Relaxed surfaces of ZrIrNi (Imma)

Miller indices refer to the conventional cell with roughly a = 4.9 Å, b = 5.2 Å, c = 7.1 Å. A slab's termination, or an adsorbate's site, needn't be the most stable one. Unless it was free, the lattice is the bulk crystal's, which may come from another functional.

A (011) slab with C added as an adsorbate (CIr12Ni12Zr12), relaxed in RPBE with the first 18 atoms held:
37
Lattice="7.4042 4.4817 0 -7.4042 4.4817 0 0 0 21.9828" pbc="T T F"
Ni -6.151 3.932 6.365
Ni -3.721 3.932 6.365
Ni -1.215 3.932 6.365
Ni 1.215 3.932 6.365
Ni 3.721 3.932 6.365
Ni 6.151 3.932 6.365
Ir 0 1.745 6.5
Ir -2.468 6.226 6.5
Ir 2.468 6.226 6.5
Zr -2.468 1.494 7.84
Zr 2.468 1.494 7.84
Zr 0 5.976 7.84
Ir 0 0 8.393
Ir -2.468 4.482 8.393
Ir 2.468 4.482 8.393
Zr -4.936 2.988 8.946
Zr 0 2.988 8.946
Zr 4.936 2.988 8.946
Ir 2.468 2.94 10.489
Ni -1.233 5.185 10.487
Ni 1.213 5.15 10.486
Ni 3.723 5.15 10.486
Ni 6.169 5.185 10.487
Ir -2.495 2.938 10.628
Ni -6.176 5.208 10.553
Ni -3.696 5.208 10.553
Ir 0.027 7.42 10.628
Zr -0.063 2.885 12.037
Zr -2.405 7.367 12.037
Zr 2.468 7.09 12.088
Ir 2.468 1.615 12.749
Ir -0.032 5.591 12.722
Ir 4.968 5.591 12.722
Zr -2.632 4.362 13.077
Zr 0.164 8.844 13.077
Zr 2.468 4.284 13.172
C -4.936 4.279 13.463

A (011) slab with C added as an adsorbate (CIr12Ni12Zr12), relaxed in RPBE with the first 18 atoms held:
37
Lattice="7.4042 4.4817 0 -7.4042 4.4817 0 0 0 21.9828" pbc="T T F"
Ni -6.151 3.932 6.365
Ni -3.721 3.932 6.365
Ni -1.215 3.932 6.365
Ni 1.215 3.932 6.365
Ni 3.721 3.932 6.365
Ni 6.151 3.932 6.365
Ir 0 1.745 6.5
Ir -2.468 6.226 6.5
Ir 2.468 6.226 6.5
Zr -2.468 1.494 7.84
Zr 2.468 1.494 7.84
Zr 0 5.976 7.84
Ir 0 0 8.393
Ir -2.468 4.482 8.393
Ir 2.468 4.482 8.393
Zr -4.936 2.988 8.946
Zr 0 2.988 8.946
Zr 4.936 2.988 8.946
Ni -6.168 5.148 10.481
Ni -3.705 5.148 10.481
Ni 1.205 5.179 10.465
Ni 3.731 5.179 10.465
Ir -2.432 2.919 10.551
Ir 2.468 2.924 10.551
Ni -1.254 5.178 10.582
Ni 6.19 5.178 10.582
Ir -0.036 7.401 10.551
Zr 2.468 7.261 11.885
Zr 0.244 3.082 12.179
Zr 4.693 3.082 12.179
Ir -4.936 5.494 12.719
C 2.468 3.015 12.791
Ir 0.064 5.837 12.752
Ir 4.872 5.837 12.752
Zr -2.487 4.327 12.998
Zr 0.019 8.809 12.998
Zr 2.468 4.886 13.757

A (011) slab with O added as an adsorbate (Ir12Ni12OZr12), relaxed in RPBE with the first 18 atoms held:
37
Lattice="7.4042 4.4817 0 -7.4042 4.4817 0 0 0 21.9828" pbc="T T F"
Ni -6.151 3.932 6.365
Ni -3.721 3.932 6.365
Ni -1.215 3.932 6.365
Ni 1.215 3.932 6.365
Ni 3.721 3.932 6.365
Ni 6.151 3.932 6.365
Ir 0 1.745 6.5
Ir -2.468 6.226 6.5
Ir 2.468 6.226 6.5
Zr -2.468 1.494 7.84
Zr 2.468 1.494 7.84
Zr 0 5.976 7.84
Ir 0 0 8.393
Ir -2.468 4.482 8.393
Ir 2.468 4.482 8.393
Zr -4.936 2.988 8.946
Zr 0 2.988 8.946
Zr 4.936 2.988 8.946
Ni -3.732 5.204 10.446
Ni -1.253 5.221 10.518
Ni 1.22 5.197 10.495
Ni 3.692 5.21 10.47
Ni 6.147 5.179 10.512
Ni 1.202 0.735 10.552
Ir -2.449 2.963 10.596
Ir 2.459 2.961 10.632
Ir 0.012 7.435 10.588
Zr 2.512 7.332 11.985
Zr -2.407 7.447 12.008
Zr -0.062 2.869 12.113
Ir -4.815 5.67 12.699
Ir 4.717 5.682 12.735
Ir 0.027 5.756 12.718
Zr 2.457 4.427 13.085
Zr -2.501 4.536 13.071
Zr -7.252 4.422 13.199
O -0.695 1.677 13.716

A (011) slab with O added as an adsorbate (Ir12Ni12OZr12), relaxed in RPBE with the first 18 atoms held:
37
Lattice="7.4042 4.4817 0 -7.4042 4.4817 0 0 0 21.9828" pbc="T T F"
Ni -6.151 3.932 6.365
Ni -3.721 3.932 6.365
Ni -1.215 3.932 6.365
Ni 1.215 3.932 6.365
Ni 3.721 3.932 6.365
Ni 6.151 3.932 6.365
Ir 0 1.745 6.5
Ir -2.468 6.226 6.5
Ir 2.468 6.226 6.5
Zr -2.468 1.494 7.84
Zr 2.468 1.494 7.84
Zr 0 5.976 7.84
Ir 0 0 8.393
Ir -2.468 4.482 8.393
Ir 2.468 4.482 8.393
Zr -4.936 2.988 8.946
Zr 0 2.988 8.946
Zr 4.936 2.988 8.946
Ni -1.229 0.751 10.531
Ir -2.467 2.95 10.494
Ni -6.169 5.21 10.477
Ni -3.722 5.165 10.483
Ni -1.214 5.165 10.482
Ni 1.234 5.21 10.477
Ni 3.698 5.233 10.531
Ir 2.519 2.971 10.675
Ir -0.05 7.452 10.675
Zr 0.093 2.932 12.033
Zr 2.376 7.414 12.032
Zr -2.469 7.011 12.118
Ir -2.468 1.656 12.712
Ir -4.982 5.553 12.734
Ir 0.045 5.553 12.733
Zr 2.682 4.443 13.041
Zr 7.192 4.442 13.041
Zr -2.468 4.188 13.311
O 4.935 4.083 13.53

A (011) slab with O added as an adsorbate (Ir12Ni12OZr12), relaxed in RPBE with the first 18 atoms held:
37
Lattice="7.4042 4.4817 0 -7.4042 4.4817 0 0 0 21.9828" pbc="T T F"
Ni -6.151 3.932 6.365
Ni -3.721 3.932 6.365
Ni -1.215 3.932 6.365
Ni 1.215 3.932 6.365
Ni 3.721 3.932 6.365
Ni 6.151 3.932 6.365
Ir 0 1.745 6.5
Ir -2.468 6.226 6.5
Ir 2.468 6.226 6.5
Zr -2.468 1.494 7.84
Zr 2.468 1.494 7.84
Zr 0 5.976 7.84
Ir 0 0 8.393
Ir -2.468 4.482 8.393
Ir 2.468 4.482 8.393
Zr -4.936 2.988 8.946
Zr 0 2.988 8.946
Zr 4.936 2.988 8.946
Ni -6.144 5.187 10.446
Ni 1.208 5.187 10.446
Ni 3.69 5.205 10.519
Ni 6.183 5.205 10.519
Ir -2.468 2.928 10.562
Ir 2.491 2.952 10.614
Ni -3.689 5.184 10.573
Ni -1.247 5.184 10.573
Ir -0.023 7.434 10.614
Zr 0.054 2.912 11.992
Zr 2.414 7.394 11.992
Zr -2.468 7.262 12.106
Ir -5.186 5.673 12.736
Ir 0.25 5.673 12.736
Ir 4.936 5.786 12.711
Zr -2.468 4.252 13.124
Zr 2.496 4.496 13.098
Zr 7.376 4.496 13.098
O -2.468 6.143 13.778

A (211) slab with C added as an adsorbate (CIr32Ni32Zr32), relaxed in RPBE with the first 50 atoms held:
97
Lattice="10.2328 0 0 0.5319 17.3308 0 0 0 23.5555" pbc="T T F"
Ir 4.363 15.314 6.565
Ir 9.479 15.314 6.565
Zr 1.784 11.392 7.088
Zr 6.9 11.392 7.088
Zr 4.172 2.757 7.214
Zr 9.289 2.757 7.214
Ni 4.118 12.931 7.186
Ni 9.234 12.931 7.186
Ni 1.4 4.65 7.333
Ni 6.517 4.65 7.333
Ni 2.553 0.03 7.426
Ni 7.669 0.03 7.426
Zr 1.781 14.668 7.431
Zr 6.898 14.668 7.431
Ir 5.041 0.168 7.515
Ir 10.157 0.168 7.515
Ir 2.793 8.345 7.544
Ir 7.91 8.345 7.544
Ni 0.371 8.583 7.524
Ni 5.487 8.583 7.524
Zr 4.225 6.01 7.691
Zr 9.342 6.01 7.691
Ir 4.063 10.544 8.322
Ir 9.179 10.544 8.322
Ir 1.522 2.145 8.375
Ir 6.638 2.145 8.375
Zr 4.328 15.375 9.122
Zr 9.445 15.375 9.122
Ir 0.598 12.52 9.157
Ir 5.715 12.52 9.157
Ir 2.97 4.178 9.301
Ir 8.087 4.178 9.301
Zr 1.687 6.783 9.327
Zr 6.803 6.783 9.327
Ni 3.139 12.695 9.404
Ni 8.255 12.695 9.404
Ni 0.38 4.162 9.503
Ni 5.496 4.162 9.503
Ni 4.296 8.325 9.613
Ni 9.412 8.325 9.613
Ni 1.945 17.198 9.554
Ni 7.061 17.198 9.554
Zr 3.991 1.146 9.794
Zr 9.107 1.146 9.794
Zr 1.726 9.9 9.755
Zr 6.842 9.9 9.755
Ir 1.755 14.696 10.259
Ir 6.872 14.696 10.259
Ir 4.292 6.023 10.797
Ir 9.408 6.023 10.797
Zr 1.526 2.236 11.257
Zr 6.637 2.234 11.253
Zr 4.311 10.834 11.312
Zr 9.442 10.781 11.312
Ni 1.767 12.377 11.436
Ni 4.107 3.521 11.503
Ni 9.216 3.51 11.503
Ni 6.917 12.392 11.452
Ni 2.873 8.029 11.639
Ni 7.987 8.011 11.642
Zr 9.537 13.905 11.613
Ni 0.614 16.578 11.61
Ni 5.738 16.587 11.584
Ir 8.263 16.512 11.697
Zr 4.449 13.963 11.786
Ir 3.132 16.476 11.759
Zr 1.709 5.336 11.934
Zr 6.827 5.337 11.934
Ir 0.29 8.201 11.934
Ir 5.405 8.212 11.918
Ir 3.969 1.239 12.668
Ir 9.089 1.232 12.704
Ir 1.918 10.176 12.747
Ir 7.089 10.155 12.753
Zr 1.807 14.664 13.418
Zr 7.107 14.75 13.444
Ir 0.471 3.199 13.539
Ir 5.588 3.199 13.536
Ni 5.736 12.182 13.545
Ir 3.289 12.334 13.492
Ir 8.375 12.364 13.538
Ni 2.958 3.356 13.626
Ni 8.08 3.361 13.639
Zr 4.256 6.045 13.624
Zr 9.375 6.059 13.62
Ni 0.62 12.298 13.569
Ni 9.692 15.827 13.721
Ni 4.728 16.07 13.736
Zr 1.349 0.625 13.825
Zr 6.517 0.636 13.834
Ni 1.918 7.774 13.866
Ni 7.02 7.772 13.866
Zr 4.212 9.33 13.974
Zr 9.322 9.362 13.994
C 9.669 13.905 13.973
Ir 1.677 5.394 14.491
Ir 6.789 5.392 14.49

A (211) slab with C added as an adsorbate (CIr32Ni32Zr32), relaxed in RPBE with the first 50 atoms held:
97
Lattice="10.2328 0 0 0.5319 17.3308 0 0 0 23.5555" pbc="T T F"
Ir 4.363 15.314 6.565
Ir 9.479 15.314 6.565
Zr 1.784 11.392 7.088
Zr 6.9 11.392 7.088
Zr 4.172 2.757 7.214
Zr 9.289 2.757 7.214
Ni 4.118 12.931 7.186
Ni 9.234 12.931 7.186
Ni 1.4 4.65 7.333
Ni 6.517 4.65 7.333
Ni 2.553 0.03 7.426
Ni 7.669 0.03 7.426
Zr 1.781 14.668 7.431
Zr 6.898 14.668 7.431
Ir 5.041 0.168 7.515
Ir 10.157 0.168 7.515
Ir 2.793 8.345 7.544
Ir 7.91 8.345 7.544
Ni 0.371 8.583 7.524
Ni 5.487 8.583 7.524
Zr 4.225 6.01 7.691
Zr 9.342 6.01 7.691
Ir 4.063 10.544 8.322
Ir 9.179 10.544 8.322
Ir 1.522 2.145 8.375
Ir 6.638 2.145 8.375
Zr 4.328 15.375 9.122
Zr 9.445 15.375 9.122
Ir 0.598 12.52 9.157
Ir 5.715 12.52 9.157
Ir 2.97 4.178 9.301
Ir 8.087 4.178 9.301
Zr 1.687 6.783 9.327
Zr 6.803 6.783 9.327
Ni 3.139 12.695 9.404
Ni 8.255 12.695 9.404
Ni 0.38 4.162 9.503
Ni 5.496 4.162 9.503
Ni 4.296 8.325 9.613
Ni 9.412 8.325 9.613
Ni 1.945 17.198 9.554
Ni 7.061 17.198 9.554
Zr 3.991 1.146 9.794
Zr 9.107 1.146 9.794
Zr 1.726 9.9 9.755
Zr 6.842 9.9 9.755
Ir 1.755 14.696 10.259
Ir 6.872 14.696 10.259
Ir 4.292 6.023 10.797
Ir 9.408 6.023 10.797
Zr 6.646 2.221 11.256
Zr 1.514 2.251 11.273
Zr 4.345 10.849 11.263
Zr 9.444 10.759 11.376
Ni 1.761 12.41 11.446
Ni 4.092 3.523 11.501
Ni 9.209 3.527 11.505
Ni 6.873 12.397 11.451
Ni 0.548 16.539 11.55
Ni 5.667 16.583 11.557
Ni 3.035 8.048 11.722
Ni 8.137 8.05 11.746
Zr 9.483 13.908 11.716
Zr 4.363 13.951 11.737
Ir 0.462 8.171 11.8
Ir 5.561 8.172 11.802
Ir 3.074 16.507 11.76
Ir 8.192 16.573 11.756
Zr 1.695 5.347 11.935
Zr 6.774 5.32 11.912
Ir 9.175 1.246 12.686
Ir 3.911 1.251 12.681
Ir 2.048 10.209 12.714
Ir 7.093 10.175 12.739
Zr 1.812 14.706 13.365
Zr 6.961 14.704 13.351
Ir 5.563 3.167 13.527
Ni 0.584 12.114 13.54
Ir 8.396 12.349 13.505
Ir 3.28 12.39 13.515
Ir 0.471 3.308 13.554
Ni 8.041 3.32 13.626
Ni 2.958 3.471 13.631
Zr 9.241 6.006 13.634
Zr 4.219 6.078 13.633
Ni 5.702 12.151 13.552
Ni 4.665 16.069 13.727
Ni 9.756 16.08 13.717
Zr 6.433 0.607 13.836
Zr 1.345 0.642 13.852
Ni 6.952 7.768 13.865
Ni 2.075 7.953 13.924
Zr 4.464 9.392 13.931
Zr 9.689 9.097 14.064
Ir 6.696 5.365 14.484
Ir 1.545 5.513 14.562
C 0.583 7.248 14.765

A (211) slab with O added as an adsorbate (Ir32Ni32OZr32), relaxed in RPBE with the first 50 atoms held:
97
Lattice="10.2328 0 0 0.5319 17.3308 0 0 0 23.5555" pbc="T T F"
Ir 4.363 15.314 6.565
Ir 9.479 15.314 6.565
Zr 1.784 11.392 7.088
Zr 6.9 11.392 7.088
Zr 4.172 2.757 7.214
Zr 9.289 2.757 7.214
Ni 4.118 12.931 7.186
Ni 9.234 12.931 7.186
Ni 1.4 4.65 7.333
Ni 6.517 4.65 7.333
Ni 2.553 0.03 7.426
Ni 7.669 0.03 7.426
Zr 1.781 14.668 7.431
Zr 6.898 14.668 7.431
Ir 5.041 0.168 7.515
Ir 10.157 0.168 7.515
Ir 2.793 8.345 7.544
Ir 7.91 8.345 7.544
Ni 0.371 8.583 7.524
Ni 5.487 8.583 7.524
Zr 4.225 6.01 7.691
Zr 9.342 6.01 7.691
Ir 4.063 10.544 8.322
Ir 9.179 10.544 8.322
Ir 1.522 2.145 8.375
Ir 6.638 2.145 8.375
Zr 4.328 15.375 9.122
Zr 9.445 15.375 9.122
Ir 0.598 12.52 9.157
Ir 5.715 12.52 9.157
Ir 2.97 4.178 9.301
Ir 8.087 4.178 9.301
Zr 1.687 6.783 9.327
Zr 6.803 6.783 9.327
Ni 3.139 12.695 9.404
Ni 8.255 12.695 9.404
Ni 0.38 4.162 9.503
Ni 5.496 4.162 9.503
Ni 4.296 8.325 9.613
Ni 9.412 8.325 9.613
Ni 1.945 17.198 9.554
Ni 7.061 17.198 9.554
Zr 3.991 1.146 9.794
Zr 9.107 1.146 9.794
Zr 1.726 9.9 9.755
Zr 6.842 9.9 9.755
Ir 1.755 14.696 10.259
Ir 6.872 14.696 10.259
Ir 4.292 6.023 10.797
Ir 9.408 6.023 10.797
Zr 6.63 2.252 11.248
Zr 1.522 2.223 11.286
Zr 4.326 10.826 11.301
Zr 9.438 10.816 11.301
Ni 1.767 12.387 11.441
Ni 6.869 12.396 11.44
Ni 4.097 3.525 11.505
Ni 9.216 3.537 11.503
Ni 0.537 16.55 11.535
Ni 5.663 16.568 11.53
Ni 2.909 8.023 11.652
Ni 8.026 8.028 11.653
Zr 4.337 13.95 11.75
Zr 9.512 13.94 11.726
Ir 8.2 16.546 11.737
Ir 3.061 16.512 11.796
Zr 1.721 5.333 11.932
Zr 6.836 5.345 11.933
Ir 0.331 8.195 11.9
Ir 5.45 8.197 11.897
Ir 9.099 1.264 12.646
Ir 3.992 1.243 12.663
Ir 1.983 10.168 12.738
Ir 7.092 10.176 12.737
Zr 6.971 14.71 13.354
Ir 0.457 3.239 13.539
Ir 5.578 3.22 13.543
Ni 0.584 12.15 13.527
Ni 5.697 12.151 13.538
Ir 3.275 12.343 13.515
Ir 8.397 12.36 13.497
Zr 1.814 14.702 13.514
Ni 2.944 3.337 13.624
Ni 8.064 3.351 13.619
Zr 4.269 6.059 13.619
Zr 9.387 6.052 13.616
Ni 4.75 16.091 13.716
Ni 9.626 16.108 13.747
Zr 6.468 0.623 13.827
Zr 1.296 0.538 13.899
Ni 1.93 7.78 13.867
Ni 7.045 7.782 13.868
Zr 4.269 9.322 13.968
Zr 9.383 9.325 13.967
Ir 1.697 5.397 14.491
Ir 6.802 5.401 14.488
O 1.212 16.166 14.813

A (013) slab with C added as an adsorbate (CIr16Ni16Zr16), relaxed in RPBE with the first 25 atoms held:
49
Lattice="9.114 0 0 -2.6734 9.5034 0 0 0 23.7586" pbc="T T F"
Ir 2.298 0.753 6.654
Zr 5.577 6.804 7.122
Zr 6.901 1.681 7.168
Ir 6.413 9.491 7.32
Ir -1.07 4.988 7.401
Ni 4.524 0.059 7.509
Ni 4.004 2.382 7.471
Ni 3.083 4.79 7.478
Ni 2.386 7.004 7.481
Zr 0.793 2.842 7.616
Zr -0.466 7.613 7.572
Ir 5.501 4.274 8.273
Ir 4.035 8.722 8.433
Zr 2.261 0.653 9.312
Zr 0.87 5.427 9.317
Ni 7.619 3.344 9.353
Ni 8.255 0.999 9.497
Ni 6.345 8.106 9.468
Ir 3.248 3.469 9.574
Ni 7.078 5.772 9.597
Ir 1.707 8.15 9.591
Zr 3.985 6.214 9.743
Zr 5.314 1.528 9.804
Ir 0.796 2.756 10.458
Ir -0.622 7.548 10.801
Zr 4.009 8.791 11.464
Zr 5.222 4.08 11.583
Ir 7.56 2.128 11.673
Ni 2.187 4.515 11.699
Ir 6.015 6.835 11.673
Ni 2.908 2.169 11.779
Zr -0.72 4.839 11.797
Ni 1.066 9.3 11.758
Ni 1.694 6.955 11.899
Zr 0.657 0.184 11.995
Ir 5.208 1.643 12.87
Ir 3.811 5.973 13.06
Zr -0.698 7.359 13.723
Ni 7.393 0.742 13.764
Ni 7.015 3.328 13.819
Ni 6.418 5.613 13.833
Ni 5.287 7.925 13.79
Ir 2.836 0.79 13.917
Zr 0.437 2.737 13.886
Ir 1.166 5.337 13.872
Zr 2.344 8.527 14.051
Zr 3.625 3.508 14.185
C -0.877 4.869 14.183
Ir 0.516 0.076 14.644

A (013) slab with O added as an adsorbate (Ir16Ni16OZr16), relaxed in RPBE with the first 25 atoms held:
49
Lattice="9.114 0 0 -2.6734 9.5034 0 0 0 23.7586" pbc="T T F"
Ir 2.298 0.753 6.654
Zr 5.577 6.804 7.122
Zr 6.901 1.681 7.168
Ir 6.413 9.491 7.32
Ir -1.07 4.988 7.401
Ni 4.524 0.059 7.509
Ni 4.004 2.382 7.471
Ni 3.083 4.79 7.478
Ni 2.386 7.004 7.481
Zr 0.793 2.842 7.616
Zr -0.466 7.613 7.572
Ir 5.501 4.274 8.273
Ir 4.035 8.722 8.433
Zr 2.261 0.653 9.312
Zr 0.87 5.427 9.317
Ni 7.619 3.344 9.353
Ni 8.255 0.999 9.497
Ni 6.345 8.106 9.468
Ir 3.248 3.469 9.574
Ni 7.078 5.772 9.597
Ir 1.707 8.15 9.591
Zr 3.985 6.214 9.743
Zr 5.314 1.528 9.804
Ir 0.796 2.756 10.458
Ir -0.622 7.548 10.801
Zr 3.959 8.789 11.447
Zr 5.351 4.067 11.493
Ni 3.036 2.093 11.662
Ir 7.563 2.158 11.668
Ni 2.271 4.436 11.729
Ir 6.06 6.847 11.666
Ni 1.624 6.828 11.815
Zr 0.602 0.142 11.948
Ni 1.031 9.193 11.9
Zr -0.689 4.948 11.953
Ir 5.253 1.501 12.863
Ir 3.831 6.107 12.891
Zr 0.672 2.765 13.605
Ni 7.463 0.757 13.751
Ni 6.85 3.278 13.778
Ni 6.223 5.517 13.756
Ni 5.323 7.939 13.781
Ir 2.784 1.072 13.9
Ir 1.38 5.251 13.918
Zr -0.69 7.488 13.859
Zr 3.689 3.588 14.121
Zr 2.421 8.274 14.109
Ir 0.561 0.043 14.625
O 0.947 7.264 15.059
